Relaxed surfaces of La3YSi4O13 (P-1)

Miller indices refer to the conventional cell with roughly a = 6.8 Å, b = 6.8 Å, c = 12.2 Å, alpha = 82.9°, beta = 90.4°, gamma = 90.4°. A slab's termination, or an adsorbate's site, needn't be the most stable one. Unless it was free, the lattice is the bulk crystal's, which may come from another functional.

A (100) slab (12 La, 52 O, 16 Si and 4 Y atoms), relaxed in r2SCAN with the first 32 atoms held:
84
Lattice="6.7861 0 0 -1.4449 12.0444 0 0 0 29.0352" pbc="T T F"
Si 0.599 6.94 12.294
Si 4.183 11.041 12.287
Si 1.968 4.985 12.597
La 4.081 7.912 12.86
O 6.085 0.354 13.108
O 4.028 2.093 13.08
O 3.392 5.562 13.132
La 1.54 1.754 13.227
O 1.417 8.056 13.181
O -0.683 6.575 13.299
O 3.274 10.148 13.307
Y 5.266 4.435 13.584
O 0.625 11.445 13.745
O 1.075 4.254 13.758
Si 5.115 1.351 14.042
O 6.163 2.519 14.445
O -0.991 9.459 14.59
Si 0.057 10.627 14.993
O 4.547 0.533 15.29
O 4.096 7.724 15.277
Y -0.094 7.543 15.451
O 1.897 1.83 15.728
O 5.854 5.403 15.736
La 3.631 10.224 15.808
O 3.754 3.922 15.854
O 1.779 6.416 15.903
O -0.914 11.624 15.927
O 1.143 9.885 15.955
La 1.091 4.066 16.175
Si 3.203 6.993 16.439
Si 0.988 0.937 16.748
Si 4.573 5.038 16.741
O 0.117 9.402 7.396
O 2.308 11.208 7.849
Si 0.91 10.506 8.241
O 4.692 7.953 8.597
Y 0.217 7.675 8.814
O -0.294 11.537 8.84
O 2.285 6.555 8.867
O 2.229 1.957 9.04
O 4.094 3.952 9.149
O -0.388 5.423 9.091
La 3.977 10.221 9.098
La 1.682 4.212 9.207
O 1.408 9.586 9.527
Si 3.7 7.059 9.562
Si 1.214 0.894 9.734
O 6.504 1.47 9.899
Si 5.023 5.058 9.928
La 4.281 1.976 10.517
O 3.318 8.169 10.711
O -0.013 7.703 11.008
O 3.175 11.472 11.067
O 1.957 0.58 11.166
O 5.415 4.268 11.332
O 2.17 3.776 11.48
O 5.368 10.188 11.635
La 1.026 10.087 11.786
La 4.146 1.891 17.25
O -0.196 1.79 17.4
O 3.002 8.202 17.555
O -0.244 7.71 17.703
O 3.214 11.398 17.87
O 1.996 0.506 17.968
O 5.185 4.275 18.027
O 1.853 3.809 18.324
La 0.891 10.002 18.518
Si 0.148 6.92 19.107
O 5.453 10.508 19.136
Si 3.957 11.084 19.301
O 3.763 2.392 19.508
Si 1.472 4.919 19.473
La 3.49 7.766 19.828
La 1.195 1.757 19.937
O 5.559 6.555 19.944
O 1.077 8.026 19.886
O 2.942 10.021 19.995
O 5.465 0.441 20.195
Y 4.955 4.303 20.221
O 2.887 5.423 20.169
O 0.479 4.025 20.438
Si 4.261 1.472 20.794
O 2.863 0.77 21.187
O 5.054 2.576 21.639

A (001) slab (6 La, 26 O, 8 Si and 2 Y atoms), relaxed in r2SCAN with the first 15 atoms held:
42
Lattice="6.7861 0 0 -0.1696 6.7705 0 0 0 26.4827" pbc="T T F"
Si 5.628 1.164 11.363
Si 1.502 3.875 11.751
La 5.076 4.693 12.146
O 0.045 0.573 12.243
O 4.719 2.193 12.246
La 2.488 0.632 12.319
O 2.588 4.844 12.483
O 0.454 3.483 12.922
O 4.386 6.398 14.123
O 2.862 2.088 14.34
La 5.526 1.768 14.487
O 5.541 4.187 14.65
O 1.275 6.65 14.728
Y 1.351 4.362 14.83
Si 4.648 5.355 15.37
O 6.322 3.089 7.813
O 3.971 1.821 8.354
O 2.021 4.732 8.395
O 6.444 6.201 8.552
La 1.559 2.361 8.714
La 4.123 6.133 8.661
Si 5.175 2.788 8.881
Si 0.979 5.648 9.256
O 4.608 4.069 9.722
O 2.084 0.124 9.76
O 6.098 1.919 10.009
O 0.596 4.744 10.644
O 2.116 2.613 10.997
O 4.438 6.708 10.986
Si 2.018 1.222 15.468
O 0.697 2.257 15.743
O 3.245 4.732 15.886
O 0.688 4.714 16.991
O 4.492 2.21 17.21
Si 6.155 5.657 17.38
Si 3.099 1.386 17.565
Y 6.644 2.55 17.83
O 6.681 0.362 17.878
La 3.13 4.618 18.202
O 3.319 0.062 18.441
O 2.085 2.457 18.358
O 5.484 4.595 18.472

A (010) slab (12 La, 52 O, 16 Si and 4 Y atoms), relaxed in r2SCAN:
84
Lattice="6.7726 0 0 0.0819 12.1305 0 0 0 28.7874" pbc="T T F"
O 3.753 1.854 7.73
O 2.768 4.73 8.018
O 6.631 9.315 8.132
O 5.094 11.676 8.136
Y 4.451 3.583 8.75
O 0.16 3.68 8.655
Si 4.027 0.698 8.788
Si 5.813 10.446 8.918
Si 1.548 4.487 9.058
O 2.64 0.028 9.337
La 5.212 7.402 9.464
O 2.867 7.487 9.471
La 2.093 9.762 9.48
O 4.644 9.683 9.789
La 0.762 1.499 9.993
O 4.897 1.504 9.99
O 0.122 11.085 9.982
O 2.262 3.44 10.172
Si 1.692 6.619 10.24
O 4.972 5.162 10.329
O 0.53 7.783 10.437
O 6.439 3.4 11.712
Si 5.431 4.709 11.82
O 2.172 6.181 11.75
O 4.874 7.826 11.971
O 1.996 9.754 11.963
O 2.188 1.583 12.143
La 6.221 9.914 12.167
O 6.72 0.333 12.259
O 4.21 11.312 12.306
La 4.667 1.554 12.515
La 1.803 3.966 12.679
O 4.219 4.101 12.739
Si 5.716 6.809 12.96
Si 2.96 10.582 12.982
Si 1.162 0.858 13.191
Y 2.515 7.525 13.487
O 0.248 7.604 13.527
O 2.042 11.695 13.833
O 4.645 6.626 14.226
O 3.363 9.542 14.152
O 0.624 1.913 14.261
O 6.23 10.217 14.527
O 3.491 2.589 14.635
O 2.209 5.504 14.562
O 4.813 0.435 14.955
O 6.606 4.527 15.26
Y 4.339 4.606 15.301
Si 5.693 11.273 15.596
Si 3.895 1.548 15.805
Si 1.139 5.321 15.827
O 2.636 8.03 16.048
La 5.051 8.164 16.109
La 2.188 10.576 16.272
O 2.645 0.818 16.481
O 0.135 11.797 16.529
La 0.634 2.217 16.62
O 4.667 10.547 16.645
O 4.859 2.377 16.824
O 1.98 4.304 16.817
O 4.683 5.95 17.037
Si 1.423 7.422 16.968
O 0.415 8.73 17.075
O 6.325 4.348 18.35
Si 5.163 5.511 18.547
O 1.883 6.969 18.458
O 4.593 8.69 18.615
O 6.732 1.045 18.805
O 1.957 10.626 18.797
La 6.092 10.631 18.794
O 2.21 2.447 18.998
La 4.762 2.369 19.308
O 3.988 4.644 19.316
La 1.643 4.728 19.323
O 4.214 12.103 19.45
Si 5.307 7.644 19.729
Si 1.041 1.684 19.869
Y 2.404 8.547 20.038
Si 2.827 11.432 20
O 6.695 8.451 20.132
O 1.761 0.455 20.652
O 0.223 2.816 20.655
O 4.086 7.401 20.769
O 3.102 10.276 21.057
